Relaxed surfaces of AgAsS (Pnma)

Miller indices refer to the conventional cell with roughly a = 12.1 Å, b = 4.0 Å, c = 6.1 Å. A slab's termination, or an adsorbate's site, needn't be the most stable one. Unless it was free, the lattice is the bulk crystal's, which may come from another functional.

A (112) slab (20 Ag, 20 As and 20 S atoms), relaxed in r2SCAN+rVV10:
60
Lattice="9.7293 0 0 2.999 12.2057 0 0 0 26.233" pbc="T T F"
S 4.371 8.874 7.108
S 7.481 6.214 7.786
Ag 2.466 8.165 8.291
As 7.746 4.091 8.356
As 4.56 10.703 8.423
Ag 5.201 6.948 8.502
As 6.915 10.282 8.494
As 10.14 4.287 8.631
S 0.993 2.182 8.711
S 4.778 0.001 9.256
Ag 7.757 8.044 9.482
Ag 3.25 1.944 9.592
S 10.365 8.242 9.772
Ag 1.489 5.9 10.294
S 4.064 5.756 10.363
Ag 9.868 12.155 10.561
As 3.946 9.769 10.736
As 4.752 3.679 10.795
As 7.265 4.068 10.851
As 11.148 9.996 10.951
Ag 0.769 1.588 11.16
S 7.993 2.017 11.321
Ag 7.117 11.821 11.692
Ag 4.924 7.643 11.811
S 4.583 11.545 11.944
S 7.461 7.801 11.973
S 10.901 5.353 12.747
Ag 8.394 5.582 12.659
As 1.72 3.21 12.998
As 8.086 9.682 12.991
As 4.208 3.495 13.235
As 10.57 9.229 13.242
S 4.757 1.352 13.486
Ag 7.264 1.123 13.574
S 4.344 7.365 14.289
S 11.195 11.109 14.26
Ag 4.002 11.268 14.422
Ag 1.81 7.09 14.541
S 7.664 4.688 14.912
Ag 5.159 5.117 15.073
As 7.508 8.914 15.282
As 8.392 2.637 15.382
As 1.176 3.026 15.438
As 4.981 9.142 15.497
Ag 8.788 6.756 15.672
Ag 4.439 0.805 15.939
S 1.863 0.949 15.87
S 8.291 10.668 16.461
Ag 2.678 4.761 16.641
Ag 10.9 10.867 16.751
S 10.879 6.704 16.977
S 4.935 4.523 17.522
As 5.517 2.418 17.602
As 11.741 8.629 17.739
Ag 3.726 11.962 17.731
As 4.367 8.207 17.81
As 7.912 2.614 17.877
Ag 6.461 10.746 17.942
S 8.176 0.491 18.447
S 4.555 10.037 19.125

A (112) slab (32 Ag, 32 As and 32 S atoms), relaxed in r2SCAN+rVV10:
96
Lattice="9.7293 0 0 2.999 12.2057 0 0 0 33.1947" pbc="T T F"
S 4.329 8.811 7.057
S 7.492 6.203 7.841
Ag 2.434 8.125 8.277
As 4.539 10.665 8.34
As 7.729 4.076 8.402
As 6.896 10.242 8.398
Ag 5.193 6.941 8.495
As 10.134 4.261 8.64
S 0.986 2.159 8.743
S 7.736 12.141 9.255
Ag 7.718 8.068 9.523
Ag 3.248 1.905 9.608
S 10.349 8.239 9.78
Ag 1.511 5.898 10.263
S 4.079 5.731 10.372
Ag 9.861 12.168 10.479
As 3.947 9.756 10.654
As 4.74 3.646 10.803
As 7.252 4.031 10.89
As 11.145 10.023 10.901
Ag 0.759 1.61 11.208
S 7.977 1.974 11.354
Ag 5.029 7.668 11.696
Ag 7.174 11.791 11.717
S 4.624 11.535 11.84
S 7.546 7.809 12.027
S 10.879 5.316 12.706
Ag 8.353 5.526 12.684
As 1.75 3.208 13.042
As 8.122 9.674 13.081
As 4.249 3.474 13.243
As 10.62 9.289 13.212
S 4.776 1.323 13.501
Ag 7.286 1.154 13.672
Ag 2.025 7.175 14.157
S 4.546 7.346 14.23
S 11.244 11.13 14.298
Ag 4.047 11.243 14.263
Ag 5.311 5.073 14.962
S 7.849 4.883 15.062
As 8.424 2.76 15.364
As 7.586 8.912 15.442
As 5.079 9.158 15.404
As 1.21 2.982 15.511
S 1.808 0.866 15.816
Ag 4.347 0.81 15.948
Ag 8.69 6.818 16.446
S 11.222 6.809 16.608
S 8.167 10.727 16.586
Ag 10.699 10.717 16.749
Ag 2.313 4.52 17.246
S 4.852 4.464 17.379
As 5.45 2.347 17.684
As 7.966 2.57 17.83
As 4.58 8.377 17.79
As 11.802 8.623 17.753
S 8.541 0.446 18.133
Ag 1.349 0.257 18.233
Ag 5.612 6.292 18.932
S 8.144 6.405 18.897
S 5.113 10.189 18.964
Ag 7.634 10.361 19.038
Ag 9.104 4.176 19.523
S 1.884 4.007 19.694
As 2.411 1.856 19.952
As 8.768 8.246 19.983
As 11.266 7.861 20.114
As 4.91 2.122 20.153
S 5.51 0.014 20.488
Ag 11.036 12.009 20.511
S 11.842 9.726 21.167
S 5.035 6.001 21.355
Ag 2.485 5.745 21.478
Ag 4.631 9.868 21.498
S 8.412 3.355 21.841
Ag 5.901 3.72 21.986
As 9.138 1.299 22.305
As 8.243 7.512 22.294
As 1.92 1.684 22.392
As 5.712 7.779 22.54
Ag 9.527 5.367 22.716
S 5.581 11.805 22.823
Ag 8.148 11.637 22.932
S 9.039 9.296 23.415
Ag 3.412 3.424 23.586
Ag 11.67 9.467 23.671
S 1.923 5.394 23.94
S 5.674 3.17 24.452
As 6.256 1.069 24.555
Ag 4.466 10.594 24.699
As 8.66 1.254 24.793
As 2.763 7.293 24.796
As 5.12 6.871 24.855
Ag 7.225 9.41 24.917
S 11.896 11.332 25.353
S 5.33 8.724 26.137

A (100) slab (4 Ag, 4 As and 4 S atoms), relaxed in r2SCAN+rVV10:
12
Lattice="3.8196 0 0 0 6.0251 0 0 0 24.3317" pbc="T T F"
S 0.955 1.66 7.172
Ag 2.865 3.209 7.662
As 2.865 5.282 9.063
As 0.955 0.896 9.245
Ag 0.955 2.675 11.114
S 2.865 4.359 11.082
Ag 2.865 5.687 13.218
S 0.955 1.346 13.25
As 2.865 3.909 15.087
As 0.955 2.27 15.269
Ag 0.955 0.196 16.67
S 2.865 4.673 17.159

A (321) slab (28 Ag, 28 As and 28 S atoms), relaxed in r2SCAN+rVV10:
84
Lattice="12.6411 0 0 -4.5894 13.161 0 0 0 25.1248" pbc="T T F"
S 9.89 0.469 7.272
S 0.114 9.927 7.356
As -2.368 8.843 7.466
As 11.643 1.738 7.596
As 4.595 2.149 7.656
S 7.207 4.184 7.836
S -1.864 6.787 7.818
As 1.636 8.441 7.872
Ag 0.978 0.354 8.441
Ag 5.557 5.839 8.362
Ag 3.132 3.928 8.526
Ag 5.334 11.413 8.463
S 7.892 11.264 8.633
S 3.391 0.553 8.772
Ag 9.356 5.016 9.01
As 3.594 9.579 8.97
As 6.476 2.544 9.159
Ag 0.01 11.55 9.209
Ag 8.315 0.581 9.252
Ag 0.049 7.15 9.515
As 8.897 9.439 9.498
As 10.94 3.012 9.598
S 1.253 4.987 9.589
S 4.706 7.72 9.586
S 2.079 12.235 10.456
Ag 3.519 5.735 10.716
Ag 6.958 12.48 10.682
As 0.458 3.277 10.806
Ag 6.975 8.152 10.753
As -1.801 10.405 10.755
Ag 2.357 1.405 10.915
S 10.108 1.427 10.906
As 5.381 3.906 11.027
S 8.219 5.983 11.098
As 2.924 10.32 11.248
S -0.842 8.504 11.355
Ag -2.179 6.487 12.137
As 5.127 11.139 12.13
S 4.335 2.34 12.241
S -3.71 12.987 12.287
As 7.399 4.407 12.441
Ag 5.597 0.186 12.453
As -0.475 4.659 12.684
Ag 1.328 8.88 12.672
S 6.045 9.24 12.838
S 2.59 6.726 12.884
Ag 9.104 2.579 12.988
As -2.792 11.088 12.995
S 7.767 0.561 13.769
As -0.589 11.907 13.876
S 11.347 3.083 14.027
As 1.544 5.16 14.098
S 9.458 7.639 14.219
Ag 4.568 7.66 14.21
As 6.466 5.789 14.319
Ag -0.05 0.914 14.372
Ag 3.406 3.331 14.408
Ag 8.018 9.747 14.443
As 4.137 11.822 14.37
S 0.256 9.992 14.669
S 2.219 1.346 15.539
S 5.672 4.079 15.535
As 8.625 6.054 15.527
Ag 6.876 1.916 15.61
As 6.08 12.788 15.627
Ag -1.391 8.485 15.873
Ag 2.325 10.677 15.916
As 0.449 6.522 15.966
Ag 10.21 4.049 16.115
As -1.258 12.648 16.155
S 3.534 8.513 16.353
S 7.084 10.963 16.491
Ag 3.792 5.137 16.599
Ag 5.947 8.711 16.684
Ag -2.999 10.814 16.662
Ag 1.368 3.226 16.763
As 5.289 0.624 17.253
S 8.789 2.279 17.306
S -0.282 4.882 17.289
As 2.33 6.917 17.469
As 7.923 7.328 17.529
As 9.293 0.223 17.658
S 2.222 12.299 17.769
S -2.966 8.597 17.853

A (321) slab (44 Ag, 44 As and 44 S atoms), relaxed in r2SCAN+rVV10:
132
Lattice="12.6411 0 0 -4.5894 13.161 0 0 0 31.7503" pbc="T T F"
S 9.896 0.471 7.276
S 0.093 9.89 7.367
As -2.289 8.78 7.492
As 11.614 1.784 7.619
As 4.617 2.128 7.627
S 7.237 4.176 7.841
As 1.691 8.442 7.873
S -1.771 6.753 7.954
Ag 5.535 5.795 8.322
Ag 0.967 0.389 8.371
Ag 5.367 11.405 8.446
Ag 3.107 3.845 8.537
S 7.92 11.264 8.626
S 3.407 0.484 8.66
As 3.636 9.584 8.979
As 6.505 2.513 9.132
Ag 9.329 5.055 9.077
Ag 8.297 0.518 9.245
Ag 0.028 11.509 9.245
As 8.923 9.443 9.501
S 1.215 4.923 9.554
Ag 0.241 7.215 9.621
S 4.72 7.691 9.55
As 10.893 2.992 9.662
S 2.078 12.2 10.51
Ag 3.532 5.689 10.655
Ag 6.998 8.126 10.681
Ag 6.939 12.39 10.695
Ag 2.326 1.362 10.771
As 0.435 3.25 10.827
As -1.777 10.349 10.788
S 10.097 1.339 10.909
As 5.384 3.839 10.996
S 8.205 5.957 11.218
As 2.943 10.279 11.258
S -0.961 8.389 11.425
S 4.339 2.196 12.091
As 5.121 11.111 12.223
S -3.697 12.951 12.221
Ag 10.369 6.448 12.392
As 7.388 4.31 12.478
Ag 1.3 8.786 12.541
Ag 5.633 0.104 12.563
As -0.462 4.647 12.741
S 2.574 6.631 12.83
S 6.006 9.151 12.796
Ag 9.058 2.445 12.954
As -2.795 11.059 12.967
S 7.731 0.538 13.931
S 11.294 3.043 13.993
As 1.675 4.969 14.016
Ag 4.646 7.441 14.033
As -0.633 11.869 13.973
Ag 8.095 9.575 14.171
Ag -0.071 0.901 14.264
Ag 3.416 3.07 14.262
As 6.387 5.547 14.422
S 9.393 7.459 14.549
As 4.136 11.789 14.472
S 0.263 9.925 14.573
S 2.087 1.362 15.542
S 5.492 3.813 15.496
Ag -1.053 8.062 15.635
As 6.239 12.65 15.563
As 8.498 5.833 15.767
Ag 2.432 10.367 15.79
Ag 6.8 1.721 15.96
As 0.735 6.255 15.983
Ag 10.286 4.026 16.115
S 7.146 10.726 16.209
As -1.596 12.599 16.187
S 3.741 8.275 16.254
S 8.97 2.163 17.177
S -0.16 4.628 17.201
As 5.097 0.298 17.278
As 2.846 6.541 17.328
Ag 5.817 9.017 17.488
Ag -3.337 11.187 17.487
Ag 1.138 2.513 17.579
Ag 4.587 4.647 17.717
As 7.558 7.119 17.735
As 9.866 0.219 17.778
S -2.061 9.045 17.757
S 1.502 11.55 17.819
As 12.028 1.029 18.784
Ag 0.175 9.643 18.796
S 6.659 5.456 18.92
S 3.227 2.937 18.955
As 9.695 7.441 19.009
Ag 7.933 3.301 19.21
Ag 3.6 11.983 19.188
As 1.845 7.778 19.273
Ag -1.137 5.639 19.358
As 4.112 0.977 19.528
S 8.34 12.298 19.529
S 4.893 9.892 19.659
S 10.194 3.699 20.325
As 6.29 1.809 20.492
S 1.028 6.131 20.533
As 3.849 8.249 20.754
S -0.864 10.749 20.841
As 8.798 8.838 20.923
As 11.01 1.738 20.962
Ag 6.907 10.726 20.979
Ag 2.235 3.962 21.069
Ag 5.701 6.399 21.095
Ag -2.296 12.859 21.055
S 2.566 13.048 21.241
Ag 8.992 4.872 22.129
As -1.66 9.096 22.088
As 0.31 2.645 22.25
S 4.513 4.397 22.2
S 8.018 7.165 22.196
Ag 9.205 0.578 22.505
Ag 0.936 11.57 22.506
As 2.727 9.574 22.618
Ag -0.096 7.032 22.673
As 5.597 2.504 22.772
S 1.313 0.824 23.125
S 5.826 11.603 23.09
Ag 6.126 8.243 23.213
Ag 3.866 0.683 23.304
Ag 3.698 6.293 23.428
Ag 8.266 11.699 23.379
S -1.637 5.335 23.796
As 7.542 3.645 23.878
S 1.996 7.912 23.909
As 4.616 9.96 24.123
As -2.381 10.304 24.131
As -1.119 3.307 24.258
S 9.14 2.198 24.383
S -0.663 11.617 24.474

A (012) slab (20 Ag, 20 As and 20 S atoms), relaxed in r2SCAN+rVV10:
60
Lattice="9.7293 0 0 0 11.9743 0 0 0 26.8652" pbc="T T F"
S 4.268 10.147 7.118
As 4.455 0.198 8.092
S 7.569 7.752 8.203
Ag 2.376 9.662 8.433
As 6.829 11.901 8.375
Ag 5.269 8.529 8.737
S 7.372 1.976 8.867
As 7.848 5.752 9.146
As 0.511 6.098 9.145
S 1.404 4.073 9.598
Ag 7.742 9.798 9.654
Ag 9.628 2.094 9.789
S 0.584 10.111 9.9
As 1.316 0.12 10.646
As 3.848 11.754 10.566
Ag 1.527 7.83 10.688
Ag 3.52 3.852 10.836
S 4.127 7.79 10.816
Ag 7.061 2.16 11.374
S 4.561 1.698 11.453
As 7.363 6.23 11.578
As 4.868 5.858 11.653
Ag 0.853 3.974 12.09
Ag 4.81 9.86 12.071
S 7.36 10.151 12.111
S 8.038 4.25 12.368
As 8.032 0.185 12.805
Ag 8.509 8.079 12.988
As 0.801 11.835 13.066
S 1.277 7.945 13.223
S 1.285 1.957 13.642
As 1.762 5.848 13.8
Ag 3.783 2.092 13.877
As 4.26 6.172 14.06
S 4.254 10.237 14.497
Ag 7.482 3.873 14.794
S 4.932 4.164 14.754
Ag 1.71 9.961 14.775
As 7.424 11.845 15.213
As 4.929 0.243 15.288
S 7.731 7.685 15.412
Ag 5.231 8.147 15.491
S 8.165 1.803 16.049
Ag 8.772 9.839 16.029
Ag 1.036 1.843 16.177
As 1.247 6.107 16.219
As 8.444 5.767 16.299
S 1.979 4.124 16.965
Ag 2.664 8.081 17.076
Ag 4.55 3.811 17.211
S 1.159 10.06 17.267
As 2.052 0.111 17.72
As 4.444 11.739 17.72
S 4.92 7.963 17.998
Ag 7.023 2.541 18.128
Ag 0.187 3.675 18.433
As 5.463 5.914 18.49
S 4.723 1.765 18.662
As 7.837 6.186 18.773
S 8.024 4.16 19.747

A (012) slab (32 Ag, 32 As and 32 S atoms), relaxed in r2SCAN+rVV10:
96
Lattice="9.7293 0 0 0 11.9743 0 0 0 33.9613" pbc="T T F"
S 4.26 9.932 7.179
As 4.499 11.965 8.094
S 7.407 7.656 8.205
As 6.869 11.667 8.4
Ag 2.396 9.467 8.548
S 7.33 1.723 8.969
Ag 5.159 8.362 8.98
As 0.36 6.066 9.076
As 7.697 5.66 9.182
Ag 9.629 2.101 9.584
S 1.375 4.029 9.553
Ag 7.809 9.56 9.76
S 0.663 9.958 10.065
As 1.326 0.093 10.45
As 3.851 11.7 10.586
S 3.864 7.657 10.934
Ag 3.353 3.764 11.007
Ag 1.04 7.426 11.054
Ag 7.008 2.237 11.415
S 4.542 1.638 11.486
As 7.204 6.226 11.574
As 4.711 5.783 11.803
Ag 0.787 4.616 12.002
Ag 4.799 9.724 11.992
S 7.362 10.191 12.12
S 7.986 4.288 12.402
As 8.067 0.225 12.757
As 0.865 0.057 12.887
Ag 8.518 8.013 12.893
S 1.237 2.192 13.404
S 1.291 8.051 13.452
Ag 3.691 2.134 13.932
As 1.756 5.965 14.054
As 4.274 6.178 14.211
Ag 2.016 10.309 14.323
S 4.527 10.212 14.493
Ag 7.427 4.004 14.842
S 4.886 4.143 14.897
As 5.092 0.271 15.185
As 7.601 11.944 15.24
S 7.908 7.891 15.443
Ag 5.407 8.099 15.535
Ag 1.152 2.044 15.927
S 8.274 1.941 15.994
As 8.418 5.909 16.311
As 1.2 6.161 16.506
Ag 8.662 9.997 16.582
S 1.475 10.128 16.785
S 1.82 4.141 17.176
Ag 4.362 4.01 17.38
As 2.095 0.174 17.455
As 4.606 11.896 17.65
S 4.751 7.928 17.968
Ag 2.143 8.031 18.034
Ag 7.617 2.112 18.426
S 5.116 1.904 18.519
As 5.423 5.957 18.721
As 7.932 6.258 18.776
Ag 5.597 9.991 19.12
S 8.138 10.13 19.065
S 8.497 4.225 19.468
Ag 1.279 4.322 19.638
As 8.75 0.191 19.751
As 1.539 11.952 19.907
Ag 9.333 8.121 20.029
S 2.004 2.064 20.51
S 2.057 8.179 20.558
Ag 4.506 2.026 21.068
As 2.429 6.044 21.075
As 4.957 6.212 21.204
S 5.038 10.275 21.559
S 5.662 4.204 21.841
Ag 8.225 3.737 21.969
Ag 2.508 10.603 21.96
As 8.314 11.77 22.159
As 5.82 0.239 22.388
S 8.482 7.625 22.476
Ag 6.016 8.224 22.546
Ag 2.254 1.438 22.907
S 9.16 1.67 23.027
Ag 9.671 9.751 22.955
As 9.173 5.713 23.375
As 1.969 6.08 23.511
S 2.632 3.971 23.897
Ag 5.215 3.573 24.202
Ag 3.395 8.089 24.377
S 1.92 10.016 24.408
As 5.328 11.648 24.779
As 2.935 0.079 24.885
Ag 7.865 2.375 24.981
S 5.694 7.71 24.993
Ag 0.899 3.48 25.414
As 6.155 5.68 25.561
S 5.617 1.669 25.757
As 8.525 5.978 25.867
S 8.764 3.945 26.783

A (113) slab (28 Ag, 28 As and 28 S atoms), relaxed in r2SCAN+rVV10 with the first 37 atoms held:
84
Lattice="12.5687 0 0 -3.4823 12.4691 0 0 0 29.1785" pbc="T T F"
As 2.055 8.675 12.097
Ag 4.971 5.115 12.175
S -0.234 0.866 12.289
As 8.919 6.416 12.424
Ag 5.176 11.893 12.475
S 0.134 7.69 12.614
S 5.47 2.691 12.748
As 9.254 3.965 12.938
Ag -3.054 10.957 12.887
S 5.838 9.515 13.073
Ag 0.633 5.266 13.187
As 3.55 1.706 13.265
Ag 3.811 8.301 13.933
As 0.894 11.861 13.855
S 11.174 4.052 14.047
Ag 7.498 2.61 14.233
As 7.759 9.602 14.182
S -1.027 10.876 14.373
S 4.309 5.877 14.506
Ag 11.836 1.674 14.645
As 8.093 7.151 14.696
S 8.16 0.232 14.831
Ag -0.528 8.452 14.945
As 2.389 4.892 15.024
As 3.215 2.578 15.613
Ag 2.65 11.487 15.692
S 10.013 7.238 15.806
As 10.08 0.319 15.941
Ag 6.337 5.796 15.992
S 1.295 1.593 16.131
S 3.149 9.063 16.264
Ag 10.675 4.86 16.403
As 6.932 10.337 16.454
S 6.999 3.418 16.589
Ag -1.689 11.638 16.703
As 1.228 8.078 16.782
As 2.055 5.764 17.372
S 6.203 11.697 7.597
Ag 8.416 0.991 8.496
As 7.936 12.444 8.856
S 4.423 8.272 9.068
Ag 4.497 10.747 9.186
S 8.47 3.209 9.29
As 8.281 10.198 9.579
As 2.382 7.726 9.741
Ag 6.844 4.661 10.178
As 3.1 5.531 10.422
S -2.306 10.344 10.502
Ag 6.272 8.999 10.639
As 10.269 3.299 10.717
Ag 6.811 1.856 10.772
S 1.15 4.588 10.753
S 3.12 11.846 10.94
As 10.425 0.82 11.115
S 6.904 6.633 11.481
As 1.131 10.95 11.498
Ag -2.076 8.242 11.651
Ag 1.556 2.528 11.924
Ag 5.283 8.69 17.338
S 8.926 10.169 17.431
Ag 5.03 2.055 17.455
As 8.926 3.436 17.747
S 0.217 4.573 17.786
As 9.094 0.937 18.124
S 2.054 12.162 18.082
Ag 9.598 7.696 18.282
S 5.839 6.628 18.384
Ag 0.6 2.071 18.544
As 0.11 11.226 18.537
Ag 4.092 4.9 18.643
As 1.08 8.946 19.106
S 11.049 0.833 19.268
Ag 9.205 11.39 19.497
Ag -1.23 5.293 19.612
As 7.72 6.584 19.601
S -0.779 7.781 19.646
S 4.462 2.844 19.829
As 7.905 4.233 19.986
As 2.543 1.893 20.222
Ag 10.707 2.722 20.59
Ag -1.843 9.459 20.869
As -0.152 12.215 20.934
S 9.687 4.707 21.337
S -2.235 11.652 21.654

A (113) slab (40 Ag, 40 As and 40 S atoms), relaxed in r2SCAN+rVV10 with the first 39 atoms held:
120
Lattice="12.5687 0 0 -3.4823 12.4691 0 0 0 34.4535" pbc="T T F"
S 4.309 5.877 14.506
Ag 11.836 1.674 14.645
As 8.093 7.151 14.696
S 8.16 0.232 14.831
Ag -0.528 8.452 14.945
As 2.389 4.892 15.024
As 3.215 2.578 15.613
Ag 2.65 11.487 15.692
S 10.013 7.238 15.806
As 10.08 0.319 15.941
Ag 6.337 5.796 15.992
S 1.295 1.593 16.131
S 3.149 9.063 16.264
Ag 10.675 4.86 16.403
As 6.932 10.337 16.454
S 6.999 3.418 16.589
Ag -1.689 11.638 16.703
As 1.228 8.078 16.782
As 2.055 5.764 17.372
Ag 4.971 2.204 17.45
S 8.853 10.424 17.564
As 8.919 3.505 17.699
Ag 5.176 8.982 17.75
S 0.134 4.779 17.889
S 1.988 12.249 18.023
As 9.254 1.054 18.213
Ag 9.515 8.046 18.162
S 5.838 6.604 18.348
Ag 0.633 2.355 18.462
As 0.067 11.264 18.54
As 0.894 8.95 19.13
Ag 3.811 5.39 19.209
S 11.174 1.141 19.323
As 7.759 6.691 19.458
Ag 4.015 12.168 19.508
S -1.027 7.964 19.648
S 4.309 2.966 19.781
Ag 8.354 11.232 19.92
As 8.093 4.24 19.971
S 6.129 11.849 7.717
Ag 8.544 1.28 8.598
S 4.464 8.333 8.954
As 7.925 12.337 8.991
Ag 4.538 10.776 9.336
As 8.161 9.991 9.545
As 2.444 7.74 9.631
S 8.225 3.356 9.656
As 3.165 5.39 9.836
S 1.235 4.306 10.391
S -2.487 10.038 10.552
As 10.249 3.336 10.653
Ag 6.194 8.682 10.76
S 2.973 11.977 10.826
Ag 5.579 4.689 11.043
S 7.351 6.438 11.034
Ag 6.798 1.968 11.12
As 10.436 0.841 11.166
As 1.069 10.972 11.487
Ag 1.586 2.381 11.816
Ag -1.717 8.101 11.809
As 2.208 8.794 12.006
Ag 3.581 6.107 12.199
S 12.323 0.755 12.352
Ag 5.018 12.062 12.354
As 9.012 6.426 12.45
S 0.477 7.559 12.748
Ag 0.826 5.002 12.781
S 5.407 2.924 12.929
As 9.406 3.959 12.937
Ag -2.915 10.902 12.864
S 5.908 9.668 13.015
As 3.561 1.732 13.287
As 0.963 11.874 13.81
Ag 3.906 8.419 13.943
S 11.322 4.102 14.058
Ag 7.597 2.625 14.192
As 7.804 9.609 14.174
S -0.946 10.885 14.41
S 4.662 9.785 20.075
Ag -0.596 5.548 20.191
As 2.391 1.972 20.292
As -0.25 12.097 20.909
S 10.038 4.221 21.026
Ag 2.528 8.918 21.157
As 6.564 9.939 21.221
S 2.919 6.32 21.368
S -2.143 11.026 21.359
Ag 6.21 3.103 21.498
As 6.949 7.447 21.674
S 6.964 0.65 21.824
Ag 10.632 1.845 21.767
As 1.132 5.201 22.082
Ag -1.604 8.618 22.078
Ag 5.101 5.855 22.344
As 2.067 2.848 22.608
Ag 1.694 11.482 22.605
S 8.922 7.205 22.674
As 8.838 0.556 23.066
S 0.26 1.623 23.059
As 5.531 10.512 23.385
Ag 9.605 4.718 23.482
S 2.163 9.232 23.588
Ag -2.961 11.531 23.702
S 5.702 4.02 23.822
Ag 4.191 2.093 23.882
As 0.17 8.317 23.901
As 1.084 6.009 24.433
S 7.471 10.406 24.558
Ag 9.185 8.534 24.671
Ag 11.276 2.399 24.789
As 7.687 3.807 24.895
S -0.807 4.883 24.939
S 0.906 12.395 24.893
As 7.786 1.448 25.254
As -0.988 11.478 25.394
Ag 7.113 12.334 25.823
Ag 10.663 6.592 26.097
As -0.203 9.354 26.234
S 9.616 1.876 26.551
S -2.309 8.793 26.866

A (113) slab (40 Ag, 40 As and 40 S atoms), relaxed in r2SCAN+rVV10 with the first 39 atoms held:
120
Lattice="12.5687 0 0 -3.4823 12.4691 0 0 0 34.4535" pbc="T T F"
S 4.309 5.877 14.506
Ag 11.836 1.674 14.645
As 8.093 7.151 14.696
S 8.16 0.232 14.831
Ag -0.528 8.452 14.945
As 2.389 4.892 15.024
As 3.215 2.578 15.613
Ag 2.65 11.487 15.692
S 10.013 7.238 15.806
As 10.08 0.319 15.941
Ag 6.337 5.796 15.992
S 1.295 1.593 16.131
S 3.149 9.063 16.264
Ag 10.675 4.86 16.403
As 6.932 10.337 16.454
S 6.999 3.418 16.589
Ag -1.689 11.638 16.703
As 1.228 8.078 16.782
As 2.055 5.764 17.372
Ag 4.971 2.204 17.45
S 8.853 10.424 17.564
As 8.919 3.505 17.699
Ag 5.176 8.982 17.75
S 0.134 4.779 17.889
S 1.988 12.249 18.023
As 9.254 1.054 18.213
Ag 9.515 8.046 18.162
S 5.838 6.604 18.348
Ag 0.633 2.355 18.462
As 0.067 11.264 18.54
As 0.894 8.95 19.13
Ag 3.811 5.39 19.209
S 11.174 1.141 19.323
As 7.759 6.691 19.458
Ag 4.015 12.168 19.508
S -1.027 7.964 19.648
S 4.309 2.966 19.781
Ag 8.354 11.232 19.92
As 8.093 4.24 19.971
S 6.165 11.837 7.722
Ag 8.561 1.258 8.605
S 4.481 8.317 8.982
As 7.959 12.353 8.99
Ag 4.571 10.767 9.336
As 8.207 10.016 9.562
S 8.236 3.336 9.658
As 2.473 7.715 9.67
As 3.193 5.355 9.857
S 1.261 4.294 10.401
S -2.397 10.062 10.498
As 10.256 3.333 10.659
Ag 6.251 8.691 10.751
S 2.995 11.96 10.833
S 7.358 6.421 11.027
Ag 6.816 1.955 11.132
Ag 5.578 4.694 11.111
As 10.45 0.834 11.161
As 1.077 10.975 11.479
Ag 1.575 2.358 11.82
Ag -1.733 8.116 11.804
As 2.197 8.799 12.04
Ag 3.571 6.177 12.199
S 12.33 0.73 12.36
Ag 5.043 12.049 12.358
As 9.014 6.431 12.452
Ag 0.826 5.004 12.781
S 0.464 7.556 12.752
Ag -2.9 10.855 12.821
S 5.418 2.908 12.939
As 9.41 3.965 12.936
S 5.916 9.656 13.02
As 3.562 1.73 13.289
As 0.962 11.867 13.808
Ag 3.917 8.439 13.96
S 11.328 4.101 14.057
Ag 7.616 2.628 14.199
As 7.812 9.611 14.18
S -0.95 10.883 14.404
S 4.657 9.783 20.076
Ag -0.6 5.548 20.193
As 2.392 1.965 20.288
As -0.248 12.094 20.905
S 10.032 4.22 21.038
Ag 2.521 8.927 21.161
As 6.561 9.942 21.218
S -2.146 11.03 21.35
S 2.912 6.321 21.365
Ag 6.211 3.092 21.486
As 6.952 7.454 21.676
S 6.966 0.649 21.821
Ag 10.645 1.844 21.762
As 1.131 5.191 22.081
Ag -1.584 8.636 22.085
Ag 5.093 5.871 22.346
As 2.071 2.844 22.601
Ag 1.682 11.492 22.616
S 8.93 7.228 22.673
As 8.841 0.56 23.054
S 0.266 1.617 23.056
As 5.536 10.517 23.391
Ag 9.648 4.771 23.492
S 2.173 9.241 23.594
Ag -2.925 11.526 23.713
S 5.716 4.023 23.806
Ag 4.193 2.094 23.868
As 0.182 8.319 23.913
As 1.098 6.008 24.429
S 7.483 10.42 24.551
Ag 9.211 8.559 24.671
Ag 11.289 2.414 24.776
As 7.703 3.813 24.855
S 0.942 12.416 24.918
S -0.79 4.891 24.971
As 7.8 1.456 25.246
As -0.958 11.486 25.399
Ag 7.128 12.349 25.816
Ag 10.674 6.612 26.105
As -0.177 9.362 26.24
S 9.628 1.894 26.538
S -2.289 8.816 26.868
